Relaxed surfaces of SiSeSc2 (I41/amd)

Miller indices refer to the conventional cell with roughly a = 5.4 Å, c = 10.9 Å. A slab's termination, or an adsorbate's site, needn't be the most stable one. Unless it was free, the lattice is the bulk crystal's, which may come from another functional.

A (100) slab (16 Sc, 8 Se and 8 Si atoms), relaxed in r2SCAN:
32
Lattice="5.4661 0 0 0 10.9938 0 0 0 23.0992" pbc="T T F"
Se 0 5.521 7.296
Se 2.733 8.221 7.296
Si 0 0.017 7.378
Si 2.733 2.732 7.378
Sc 2.733 0.024 7.544
Sc 0 2.725 7.544
Sc 2.733 5.406 7.62
Sc 0 8.336 7.62
Sc 2.733 2.803 10.137
Sc 0 5.555 10.135
Sc 2.733 8.187 10.135
Sc 0 10.939 10.137
Se 0 2.754 10.219
Si 2.733 5.5 10.228
Si 0 8.242 10.228
Se 2.733 10.988 10.219
Si 0 0.003 12.871
Si 2.733 2.745 12.871
Se 0 5.491 12.88
Se 2.733 8.251 12.88
Sc 2.733 0.058 12.964
Sc 0 2.69 12.964
Sc 2.733 5.442 12.962
Sc 0 8.3 12.962
Sc 2.733 2.839 15.479
Sc 0 10.903 15.479
Sc 0 5.521 15.556
Sc 2.733 8.222 15.556
Si 2.733 5.514 15.721
Si 0 8.229 15.721
Se 2.733 0.025 15.803
Se 0 2.724 15.803

A (001) slab (12 Sc, 6 Se and 6 Si atoms), relaxed in r2SCAN:
24
Lattice="5.4661 0 0 0 5.4661 0 0 0 28.7534" pbc="T T F"
Se 2.733 0 7.392
Si 0 2.733 7.421
Sc 0 0 7.593
Sc 2.733 2.733 7.643
Sc 0 2.733 10.169
Se 0 0 10.268
Sc 2.733 0 10.288
Si 2.733 2.733 10.277
Si 2.733 0 12.982
Se 0 2.733 12.991
Sc 2.733 2.733 12.955
Sc 0 0 13.084
Sc 2.733 0 15.669
Si 0 0 15.772
Sc 0 2.733 15.799
Se 2.733 2.733 15.762
Sc 0 0 18.466
Se 2.733 0 18.486
Si 0 2.733 18.476
Sc 2.733 2.733 18.584
Sc 0 2.733 21.111
Sc 2.733 0 21.16
Si 2.733 2.733 21.333
Se 0 0 21.361
